Relaxed structures from a DFT study of interstitial O near the interface of amorphous Al2O3 on amorphous InGaZnO4

They can include metastable forms and reference structures, such as a clean host or a free molecule. Learned potentials proposed many of the starting structures, and made any amorphous part.

A periodic cell (Al52Ga20In20O159Zn20, charge -2), relaxed in r2SCAN:
271
Lattice="11 0 0 0 11 0 0 0 25.6374" pbc="T T T"
O 7.612 9.511 0.171
Ga 8.283 3.764 0.313
O 0.327 9.939 0.266
In 2.575 3.961 0.472
Zn 6.944 0.28 0.599
O 5.699 7.189 0.63
Zn 3.634 0.511 0.73
Ga 5.68 5.302 1.043
O 5.868 3.271 1.117
O 8.959 5.35 1.059
In 9.429 9.105 1.054
In 10.943 6.16 1.179
In 3.589 7.55 1.156
O 1.386 7.731 1.163
O 3.832 5.4 1.27
O 3.098 2.229 1.598
O 9.085 2.693 1.61
O 0.441 1.024 1.742
Zn 10.986 2.94 1.654
O 3.4 9.8 1.668
Zn 1.525 9.651 1.908
O 5.753 0.395 2.143
O 0.92 4.524 2.199
O 8.859 10.641 2.402
Ga 5.742 2.172 2.529
O 9.631 7.539 2.523
O 6.383 5.518 2.816
Zn 8.426 5.796 2.936
Ga 10.416 0.327 3.073
O 4.166 7.621 3.167
Ga 2.822 2.051 3.398
Zn 8.827 2.857 3.536
O 6.29 9.121 3.533
O 0.375 9.725 3.508
In 4.363 9.971 3.634
O 7.125 2.056 3.766
O 4.552 2.724 3.844
O 1.01 6.735 3.809
In 7.313 10.852 3.907
O 2.76 0.358 4.022
Zn 4.941 4.682 3.981
Ga 1.308 4.886 4.024
Ga 10.681 7.992 3.985
O 9.319 4.555 4.238
In 6 7.242 4.202
O 1.572 3.008 4.304
Zn 2.812 7.162 4.405
O 10.078 1.455 4.472
O 3.17 5.196 4.619
O 7.873 6.868 5.024
O 5.586 0.273 5.14
Zn 1.567 10.272 5.085
O 2.978 8.938 5.184
Ga 5.853 2.295 5.426
O 6.14 4.25 5.467
O 8.369 10.113 5.601
Zn 0.224 2.87 5.706
O 10.517 8.155 5.774
In 8.205 4.952 5.942
O 0.862 4.894 5.962
O 5.028 6.905 6.104
In 9.554 0.614 6.426
O 7.364 1.749 6.404
In 2.845 4.061 6.429
O 4.273 2.379 6.61
In 8.554 8.209 6.615
Zn 0.219 6.544 6.731
O 0.614 10.74 6.687
In 3.843 8.332 6.992
Zn 2.901 0.973 7.107
O 9.885 2.649 7.092
O 1.617 2.471 7.177
In 6.439 10.917 7.161
Zn 5.633 5.437 7.312
O 9.35 6.293 7.393
O 4.188 10.446 7.375
O 1.676 7.715 7.591
O 6.894 8.892 7.749
O 7.351 4.469 7.797
Ga 0.724 9.326 7.871
O 4.028 4.546 8.092
O 8.455 0.33 8.213
In 7.985 2.507 8.35
Ga 4.476 2.708 8.571
O 6.031 1.726 8.724
O 10.066 8.998 8.651
In 0.227 2.991 8.786
Zn 8.488 5.487 9.026
O 4.122 8.357 9.068
O 3.32 1.198 9.187
O 5.887 6.202 9.229
O 1.913 9.796 9.301
Ga 3.902 10.28 9.254
O 9.334 3.741 9.591
Zn 2.2 7.688 9.599
In 6.249 8.226 9.641
O 10.921 1.16 9.732
O 1.692 3.864 9.966
In 9.343 10.892 10.014
Ga 9.952 7.866 10.148
O 5.569 10.301 10.142
Zn 1.633 0.499 10.154
Ga 4.639 5.302 10.223
O 8.279 7.051 10.23
O 4.558 3.434 10.375
O 0.473 6.92 10.399
Zn 6.127 1.205 10.592
O 8.044 1.403 10.688
O 3.156 6.411 10.735
Ga 2.9 2.963 11.138
O 9.763 9.331 11.332
In 9.169 2.84 11.619
In 1.257 5.322 11.554
O 2.193 1.386 11.742
O 3.346 9.302 11.832
Zn 7.453 6.242 11.935
O 5.392 5.865 11.958
Ga 4.2 7.458 11.983
O 5.881 8.385 12.037
O 10.92 3.721 12.139
Zn 5.041 10.285 12.235
O 5.195 1.219 12.277
O 8.117 4.513 12.402
O 2.835 4.192 12.493
O 10.145 1.144 12.833
Ga 0.969 1.287 13.09
Ga 9.791 8.873 13.112
O 8.304 7.691 13.244
Ga 2.289 9.109 13.335
Zn 4.354 4.844 13.384
O 0.559 8.246 13.439
O 3.249 7.315 13.53
Ga 5.927 2.017 13.706
O 0.66 5.556 13.672
Ga 6.694 8.417 13.779
O 7.776 2.184 13.862
Al 10.994 3.972 13.881
O 1.523 10.748 13.94
O 5.863 3.83 14.038
Al 7.759 4.041 14.061
O 6.298 10.178 14.065
O 1.009 2.616 14.35
O 9.498 9.899 14.59
Al 0.688 6.945 14.654
In 9.309 1.033 14.791
O 9.49 3.876 14.845
O 7.467 5.551 15.054
O 3.11 9.214 15.12
O 5.744 7.588 15.242
Al 3.662 7.491 15.33
O 5.33 1.427 15.406
O 4.136 5.677 15.353
O 10.233 7.208 15.603
Al 1.949 10.426 15.67
Al 6.212 10.909 15.662
Al 5.831 5.663 15.832
O 1.991 6.76 15.784
O 3.078 3.387 15.867
Al 8.673 6.457 16.027
Al 9.844 8.946 16.049
Al 1.397 2.527 16.112
Al 2.503 5.046 16.128
O 7.853 0.268 16.244
O 2.233 0.994 16.322
O 10.537 1.874 16.439
Al 4.607 2.738 16.427
O 0.716 4.262 16.412
O 8.209 8.204 16.37
O 0.466 9.655 16.399
Al 9.851 3.574 16.676
O 5.748 4.08 16.797
O 5.549 9.741 16.797
Al 6.523 8.197 16.931
O 8.081 2.791 17.226
O 8.931 5.134 17.205
O 3.982 7.671 17.304
O 6.638 6.372 17.384
Al 7.293 4.306 17.625
O 2.735 10.159 17.714
Al 7.917 1.139 17.778
O 4.296 1.912 17.943
O 2.618 5.22 17.899
Al 4.208 9.317 17.852
O 1.541 2.535 18.122
Al 0.987 9.575 18.111
Al 2.635 1.042 18.165
Al 2.764 6.89 18.35
O 10.285 3.483 18.535
Al 1.133 4.323 18.489
O 1.387 7.939 18.575
O 10.199 9.082 18.6
O 6.5 0.525 18.651
Al 10.897 1.793 18.716
O 6.765 8.499 18.712
O 9.334 0.809 18.776
O 0.104 5.751 18.848
O 0.865 0.189 18.872
Al 7.211 6.782 19.145
Al 9.465 5.035 19.225
O 7.477 4.724 19.336
Al 10.7 7.425 19.286
O 8.944 6.823 19.363
Al 5.127 1.497 19.478
O 4.57 9.342 19.64
Al 9.499 10.3 19.681
Al 6.398 9.961 19.794
O 3.342 0.87 19.907
O 3.468 6.776 19.972
O 1.84 4.275 20.304
O 5.957 6.387 20.343
O 6.006 2.793 20.438
O 0.44 1.902 20.504
O 8.005 10.171 20.521
Al 0.987 0.191 20.756
Al 6.161 4.618 20.768
Al 4.86 7.759 20.773
O 5.584 0.345 20.882
O 2.065 9.74 20.852
O 9.792 4.706 20.956
Al 2.942 5.471 21.023
O 0.128 7.46 21.011
Al 3.758 10.448 20.959
O 10.449 10.376 21.121
Al 1.314 3.035 21.453
O 6.223 8.77 21.468
O 4.376 4.566 21.582
Al 6.615 1.657 21.811
Al 0.084 5.774 21.828
Al 1.68 8.166 21.791
O 3.632 8.283 22.032
Al 7.608 9.615 22.149
O 8.283 2.34 22.24
O 1.861 6.284 22.165
O 7.201 4.867 22.277
Al 8.873 4.198 22.388
O 2.702 2.461 22.474
O 1.035 0.44 22.57
O 0.484 4.004 22.645
O 3.874 10.94 22.75
Al 4.149 3.385 22.883
Al 10.629 10.241 22.907
O 6.994 0.103 23
O 9.077 9.082 23.003
O 5.63 2.44 23.088
O 9.804 5.95 23.1
Al 2.498 0.875 23.329
O 0.781 8.844 23.297
O 5.034 6.443 23.536
Al 6.591 5.78 23.681
Al 4.152 7.908 23.661
Al 5.354 10.822 23.722
Al 9.294 7.47 23.779
Al 8.741 1.743 23.868
O 10.022 0.542 24.199
O 9.331 3.551 24.183
O 7.586 7.183 24.185
Al 0.108 3.961 24.332
O 5.373 9.127 24.253
O 4.063 3.511 24.642
O 2.849 8.054 24.804
O 2.202 0.566 24.996
Al 5.718 2.675 24.976
O 6.708 4.62 25.043
O 7.516 1.977 25.148
Al 1.071 8.411 25.051
O 5.188 0.853 25.151
O 0.989 5.179 25.217
O 10.277 7.69 25.241
Al 6.577 8.241 25.218
O 0.6 2.604 25.34
Al 0.496 0.768 25.531

A periodic cell (Al52Ga20In20O159Zn20), relaxed in r2SCAN:
271
Lattice="11 0 0 0 11 0 0 0 25.6374" pbc="T T T"
O 7.586 9.466 0.21
O 0.292 9.907 0.24
Ga 8.299 3.73 0.327
In 2.571 3.934 0.476
Zn 6.952 0.237 0.653
Zn 3.572 0.516 0.659
O 5.714 7.169 0.654
In 9.42 9.068 1.048
Ga 5.699 5.282 1.074
O 8.963 5.324 1.067
In 3.579 7.484 1.069
O 1.392 7.701 1.124
O 5.884 3.213 1.175
In 10.945 6.129 1.16
O 3.844 5.363 1.295
O 3.107 2.186 1.595
O 9.082 2.663 1.647
Zn 10.982 2.888 1.64
O 3.363 9.787 1.569
O 0.422 0.968 1.731
Zn 1.487 9.615 1.837
O 0.938 4.466 2.169
O 5.849 0.274 2.324
O 9.647 7.522 2.534
O 8.819 10.571 2.458
Ga 5.88 2.101 2.576
O 6.398 5.524 2.864
Zn 8.459 5.775 2.946
Ga 10.393 0.275 3.067
O 4.282 7.662 3.078
Ga 2.907 1.988 3.384
O 0.421 9.703 3.492
In 4.295 9.845 3.464
Zn 8.897 2.872 3.584
O 1.068 6.713 3.709
O 7.217 2.038 3.84
O 4.636 2.647 3.868
Zn 5.013 4.645 3.986
Ga 1.365 4.872 3.953
Ga 10.737 7.962 3.97
O 2.924 0.327 4.107
In 7.37 10.873 4.099
O 9.369 4.586 4.238
O 1.719 2.998 4.295
Zn 2.88 7.113 4.287
In 6.012 7.26 4.295
O 6.057 9.31 4.371
O 10.181 1.396 4.503
O 3.236 5.184 4.555
Zn 1.629 10.185 5.025
O 7.885 6.842 5.051
O 2.978 8.828 5.133
Ga 5.697 2.372 5.516
O 8.707 9.998 5.483
Zn 0.323 2.827 5.57
O 6.163 4.171 5.557
O 6.375 0.733 5.847
O 10.637 8.106 5.771
O 0.892 4.877 5.869
In 8.229 4.915 5.986
O 5.033 6.821 6.157
In 2.832 4.089 6.396
In 9.771 0.426 6.457
O 8.619 2.742 6.472
O 4.119 2.347 6.603
In 8.638 8.167 6.597
Zn 0.287 6.499 6.704
O 0.836 10.724 6.72
O 10.019 2.543 6.966
In 3.852 8.294 6.96
Zn 2.749 0.931 7.131
O 1.53 2.537 7.232
O 4.104 10.398 7.333
O 9.431 6.253 7.381
Zn 5.624 5.472 7.468
O 1.731 7.662 7.613
In 6.35 10.812 7.66
O 7.051 8.814 7.835
O 7.329 4.572 7.927
Ga 0.804 9.273 7.896
O 8.437 0.489 8.112
O 3.978 4.528 8.075
O 6.01 1.852 8.642
In 7.947 2.63 8.562
Ga 4.367 2.731 8.582
O 10.099 9.062 8.617
In 0.316 3.05 8.896
Zn 8.581 5.551 9.046
O 4.16 8.339 9.072
O 3.307 1.172 9.161
Ga 3.853 10.225 9.234
O 5.85 6.184 9.358
O 1.922 9.755 9.356
O 10.951 1.122 9.582
O 9.449 3.779 9.583
Zn 2.243 7.599 9.593
In 6.287 8.185 9.698
O 5.69 10.391 9.807
In 9.331 10.948 9.959
O 1.752 3.916 10.058
Ga 9.985 7.926 10.145
Zn 1.635 0.482 10.165
O 8.322 7.083 10.244
O 4.553 3.42 10.415
Ga 4.668 5.29 10.404
O 0.475 6.927 10.382
Zn 6.071 1.246 10.57
O 8.024 1.522 10.582
O 3.172 6.417 10.81
Ga 2.91 2.989 11.249
O 9.747 9.403 11.295
In 1.23 5.349 11.625
O 2.175 1.392 11.729
In 9.18 2.837 11.73
O 3.372 9.379 11.835
Zn 7.52 6.285 11.972
Ga 4.216 7.524 11.996
O 5.882 8.504 11.977
O 5.422 5.943 12.073
O 10.941 3.702 12.238
O 5.187 1.23 12.253
O 8.103 4.531 12.378
Zn 4.976 10.337 12.435
O 2.848 4.23 12.573
O 10.109 1.078 12.764
Ga 0.927 1.263 13.058
Ga 9.789 8.96 13.095
O 8.3 7.764 13.208
Ga 2.276 9.128 13.329
O 0.535 8.283 13.409
Zn 4.352 4.905 13.47
O 3.24 7.37 13.521
Ga 5.925 2.041 13.693
O 7.779 2.185 13.749
O 0.601 5.617 13.654
Ga 6.693 8.448 13.774
O 1.515 10.753 13.926
O 5.875 3.843 14.032
Al 0.053 4.001 14.033
Al 7.747 4.069 14.047
O 6.248 10.204 14.072
O 0.994 2.535 14.333
O 9.487 9.947 14.594
Al 0.649 6.997 14.651
In 9.302 1.079 14.787
O 9.437 3.811 14.829
O 7.471 5.595 15.026
O 3.128 9.255 15.107
O 5.739 7.622 15.224
Al 3.647 7.527 15.334
O 5.317 1.46 15.383
O 4.129 5.716 15.357
O 10.207 7.248 15.611
Al 1.956 10.45 15.664
Al 6.183 10.941 15.678
O 3.075 3.42 15.835
Al 5.835 5.704 15.827
O 1.974 6.796 15.754
Al 8.643 6.503 16.049
Al 1.41 2.536 16.082
O 0.666 4.278 16.108
Al 2.449 5.067 16.09
Al 9.833 8.988 16.061
O 7.828 0.315 16.222
O 2.255 1.016 16.311
Al 4.598 2.776 16.417
O 8.188 8.261 16.355
O 0.472 9.674 16.376
O 10.537 1.881 16.462
Al 9.832 3.588 16.658
O 5.75 4.115 16.779
O 5.531 9.762 16.8
Al 6.517 8.233 16.934
O 8.078 2.809 17.229
O 8.929 5.151 17.186
O 3.965 7.676 17.297
O 6.66 6.405 17.362
Al 7.289 4.321 17.62
O 2.729 10.174 17.697
Al 7.901 1.157 17.775
O 4.298 1.95 17.934
O 2.53 5.223 17.861
Al 4.191 9.322 17.853
Al 2.637 1.068 18.149
O 1.54 2.59 18.066
Al 0.985 9.592 18.089
Al 2.739 6.887 18.339
O 10.315 3.519 18.497
O 6.486 0.54 18.644
Al 10.886 1.8 18.647
Al 1.154 4.317 18.632
O 1.378 7.958 18.57
O 10.188 9.102 18.563
O 6.75 8.511 18.715
O 0.87 0.216 18.833
O 9.324 0.821 18.758
O 0.117 5.758 18.883
Al 7.208 6.795 19.144
Al 9.46 5.052 19.214
O 7.474 4.744 19.328
O 8.944 6.841 19.334
Al 10.697 7.445 19.278
Al 5.122 1.521 19.473
O 4.554 9.352 19.635
Al 9.48 10.309 19.659
Al 6.384 9.976 19.793
O 3.339 0.896 19.89
O 3.464 6.748 19.95
O 1.875 4.254 20.342
O 5.954 6.393 20.344
O 0.445 1.925 20.451
O 6 2.805 20.451
O 7.994 10.183 20.514
Al 0.974 0.208 20.72
Al 4.85 7.767 20.744
Al 6.162 4.627 20.781
O 2.067 9.763 20.847
O 5.571 0.357 20.878
O 9.779 4.71 20.942
Al 3.757 10.476 20.947
O 0.112 7.479 21.006
Al 2.956 5.478 21.057
O 10.445 10.376 21.088
Al 1.305 3.006 21.474
O 6.206 8.78 21.46
O 4.385 4.572 21.626
Al 6.609 1.658 21.816
Al 0.066 5.782 21.814
Al 1.669 8.177 21.773
O 3.619 8.252 22.008
Al 7.598 9.613 22.138
O 8.277 2.336 22.246
O 1.835 6.285 22.159
O 7.196 4.854 22.294
Al 8.88 4.194 22.389
O 1.006 0.476 22.534
O 2.702 2.46 22.493
O 0.447 3.98 22.638
O 3.873 10.934 22.757
Al 4.155 3.37 22.91
Al 10.615 10.242 22.875
O 6.992 0.098 23.006
O 9.066 9.073 22.99
O 5.625 2.403 23.121
O 9.792 5.935 23.09
Al 2.478 0.86 23.304
O 0.775 8.861 23.275
O 5.031 6.433 23.593
Al 4.151 7.902 23.633
Al 6.583 5.748 23.706
Al 5.356 10.82 23.736
Al 9.281 7.457 23.762
Al 8.721 1.724 23.868
O 10.009 0.527 24.189
O 9.319 3.536 24.202
O 7.583 7.155 24.189
Al 0.1 3.937 24.331
O 5.365 9.116 24.251
O 4.07 3.472 24.677
O 2.833 8.034 24.762
O 2.157 0.531 24.961
Al 5.727 2.648 25.015
Al 1.052 8.387 25.01
O 6.692 4.588 25.084
O 5.212 0.808 25.216
O 7.521 1.945 25.18
O 0.998 5.152 25.207
O 10.272 7.659 25.224
Al 6.563 8.209 25.201
O 0.591 2.577 25.342
Al 0.456 0.74 25.504

A periodic cell (Al52Ga20In20O159Zn20), relaxed in r2SCAN:
271
Lattice="11 0 0 0 11 0 0 0 25.6374" pbc="T T T"
O 7.565 9.44 0.213
Ga 8.305 3.674 0.337
O 0.311 9.891 0.253
In 2.533 3.858 0.459
Zn 6.911 0.205 0.642
O 5.683 7.127 0.639
Zn 3.613 0.441 0.701
Ga 5.783 5.258 1.002
O 8.945 5.311 1.031
In 9.412 9.063 1.036
O 5.866 3.186 1.135
In 3.562 7.441 1.101
O 1.382 7.662 1.143
In 10.932 6.108 1.162
O 3.898 5.231 1.405
O 3.09 2.147 1.607
O 3.338 9.691 1.586
O 9.028 2.693 1.743
Zn 10.916 2.888 1.683
O 0.4 0.973 1.751
Zn 1.461 9.579 1.869
O 5.652 0.228 2.207
O 0.928 4.45 2.163
O 8.812 10.559 2.435
Ga 5.754 2.04 2.507
O 9.595 7.518 2.527
O 6.381 5.434 2.859
Zn 8.47 5.715 2.914
Ga 10.356 0.298 3.087
O 4.231 7.507 3.108
Zn 4.468 4.7 3.286
Ga 2.784 1.959 3.391
O 0.388 9.713 3.507
In 4.311 9.762 3.462
O 7.111 1.862 3.717
Zn 8.735 2.866 3.732
O 0.962 6.696 3.723
O 4.541 2.721 3.797
Ga 1.128 4.837 4.002
Ga 10.661 7.979 3.974
O 2.936 0.293 4.084
O 6.154 9.126 4.108
In 7.381 10.764 4.077
O 9.541 4.595 4.171
O 1.575 2.952 4.314
Zn 2.767 7.096 4.301
In 6.024 7.085 4.309
O 10.088 1.423 4.514
O 3.086 5.158 4.524
Zn 1.64 10.162 5.027
O 7.938 6.816 5.126
O 3.012 8.81 5.122
Ga 5.549 2.159 5.37
O 8.732 10.035 5.519
O 6.156 0.488 5.705
Zn 0.247 2.818 5.72
O 6.454 3.74 5.658
O 10.652 8.132 5.775
O 7.787 3.092 5.94
O 0.825 4.89 5.94
In 8.676 5.059 6.061
O 5.039 6.759 6.165
In 2.829 4.067 6.346
In 9.787 0.511 6.484
O 4.088 2.291 6.537
In 8.682 8.227 6.655
O 0.855 10.752 6.713
Zn 0.418 6.592 6.751
In 3.9 8.286 6.963
Zn 2.727 0.924 7.146
O 9.926 2.575 7.116
O 1.587 2.55 7.23
O 4.072 10.389 7.345
Zn 5.717 5.524 7.534
O 9.603 6.365 7.515
O 1.787 7.744 7.625
In 6.337 10.833 7.644
O 7.479 4.76 7.846
O 7.033 8.813 7.831
Ga 0.833 9.343 7.929
O 4.061 4.519 7.953
O 8.376 0.499 8.062
In 8.028 2.715 8.237
O 6.083 1.925 8.543
Ga 4.412 2.748 8.508
O 10.112 9.111 8.615
In 0.266 3.023 8.837
Zn 8.653 5.573 9.142
O 4.198 8.355 9.082
O 3.348 1.205 9.175
Ga 3.871 10.251 9.245
O 5.889 6.178 9.42
O 1.948 9.782 9.393
O 10.964 1.09 9.566
O 9.389 3.771 9.591
Zn 2.284 7.652 9.618
In 6.309 8.204 9.717
O 5.703 10.442 9.791
In 9.303 10.971 9.927
O 1.736 3.904 9.993
Ga 10.018 7.965 10.147
Zn 1.64 0.505 10.201
O 8.351 7.132 10.273
O 4.582 3.436 10.353
O 0.512 6.969 10.376
Zn 6.106 1.332 10.504
Ga 4.713 5.295 10.482
O 8.031 1.472 10.605
O 3.206 6.44 10.811
Ga 2.926 2.985 11.157
O 9.783 9.439 11.291
In 1.275 5.357 11.571
O 2.191 1.421 11.749
In 9.148 2.853 11.655
O 3.388 9.404 11.849
Zn 7.537 6.305 11.996
Ga 4.228 7.55 12.017
O 5.895 8.53 11.965
O 10.912 3.758 12.128
O 5.436 5.972 12.127
O 5.229 1.266 12.215
O 8.109 4.544 12.383
Zn 5.013 10.378 12.389
O 2.899 4.242 12.478
O 10.141 1.169 12.802
Ga 0.959 1.32 13.099
Ga 9.804 8.966 13.079
O 8.306 7.781 13.209
Ga 2.284 9.161 13.34
O 0.552 8.29 13.405
Zn 4.332 4.899 13.496
O 3.24 7.391 13.531
Ga 5.935 2.054 13.683
O 0.67 5.593 13.656
O 7.788 2.216 13.794
Ga 6.699 8.47 13.775
Al 10.99 4.013 13.878
O 1.51 10.786 13.945
O 5.873 3.853 14.026
Al 7.752 4.084 14.054
O 6.254 10.225 14.064
O 1.018 2.661 14.329
Al 0.675 6.99 14.634
O 9.492 9.95 14.575
In 9.3 1.077 14.786
O 9.477 3.902 14.826
O 7.466 5.607 15.028
O 3.118 9.271 15.117
O 5.747 7.644 15.223
Al 3.649 7.545 15.342
O 5.316 1.47 15.373
O 4.136 5.734 15.363
O 10.218 7.243 15.576
Al 1.949 10.464 15.685
Al 6.185 10.955 15.673
O 3.076 3.438 15.845
Al 5.84 5.721 15.839
O 1.979 6.801 15.765
Al 8.663 6.495 16.036
Al 9.839 8.982 16.031
Al 1.394 2.562 16.099
Al 2.476 5.086 16.128
O 7.833 0.303 16.225
O 2.243 1.039 16.309
O 10.534 1.901 16.4
Al 4.601 2.782 16.414
O 0.703 4.291 16.384
O 8.207 8.252 16.359
O 0.461 9.682 16.389
Al 9.85 3.598 16.666
O 5.754 4.122 16.776
O 5.538 9.777 16.802
Al 6.53 8.246 16.936
O 8.08 2.805 17.208
O 8.923 5.153 17.191
O 3.969 7.7 17.297
O 6.646 6.421 17.37
Al 7.294 4.312 17.617
O 2.723 10.189 17.693
Al 7.916 1.156 17.773
O 4.303 1.948 17.928
O 2.6 5.244 17.893
Al 4.194 9.344 17.852
O 1.531 2.558 18.111
Al 0.974 9.592 18.105
Al 2.636 1.075 18.154
Al 2.757 6.91 18.352
O 10.281 3.496 18.523
Al 1.129 4.339 18.502
O 6.499 0.546 18.649
O 1.385 7.962 18.58
O 10.193 9.095 18.593
Al 10.895 1.808 18.728
O 6.763 8.524 18.718
O 9.335 0.821 18.765
O 0.099 5.764 18.85
O 0.862 0.203 18.873
Al 7.208 6.802 19.143
Al 9.459 5.047 19.221
O 7.468 4.738 19.324
Al 10.695 7.44 19.285
O 8.939 6.835 19.359
Al 5.128 1.522 19.468
O 4.561 9.358 19.638
Al 9.491 10.31 19.674
Al 6.394 9.983 19.793
O 3.351 0.895 19.889
O 3.47 6.773 19.964
O 1.842 4.271 20.306
O 6.005 2.802 20.447
O 5.96 6.398 20.35
O 0.436 1.902 20.508
O 8 10.188 20.523
Al 0.976 0.186 20.756
Al 6.165 4.624 20.764
Al 4.855 7.77 20.756
O 5.579 0.359 20.883
O 9.786 4.702 20.946
O 2.077 9.751 20.86
Al 3.761 10.48 20.945
Al 2.946 5.468 21.021
O 0.123 7.459 21.012
O 10.443 10.362 21.117
Al 1.317 3.028 21.455
O 6.21 8.782 21.474
O 4.378 4.568 21.6
Al 6.609 1.658 21.811
Al 0.079 5.765 21.817
Al 1.683 8.156 21.778
O 3.626 8.24 22.029
Al 7.611 9.608 22.141
O 8.281 2.318 22.247
O 1.851 6.267 22.161
O 7.208 4.839 22.276
Al 8.888 4.169 22.384
O 2.7 2.454 22.488
O 1.02 0.434 22.573
O 0.456 3.973 22.643
O 3.874 10.928 22.753
Al 4.149 3.379 22.896
Al 10.627 10.218 22.901
O 6.997 0.087 23.016
O 9.07 9.056 23.006
O 5.628 2.422 23.11
O 9.805 5.914 23.104
Al 2.488 0.858 23.324
O 0.784 8.828 23.291
O 5.04 6.398 23.603
Al 4.144 7.858 23.645
Al 6.601 5.732 23.68
Al 5.354 10.783 23.719
Al 9.287 7.437 23.766
Al 8.722 1.693 23.867
O 10.015 0.507 24.213
O 9.324 3.506 24.206
O 7.585 7.137 24.192
Al 0.097 3.931 24.331
O 5.347 9.087 24.262
O 4.061 3.482 24.669
O 2.833 7.961 24.786
O 2.184 0.542 24.993
Al 5.716 2.621 24.987
Al 1.056 8.356 25.023
O 6.714 4.568 25.058
O 5.198 0.796 25.175
O 7.525 1.921 25.185
O 1.01 5.142 25.208
O 10.271 7.646 25.233
Al 6.551 8.182 25.198
O 0.589 2.579 25.367
Al 0.474 0.732 25.526
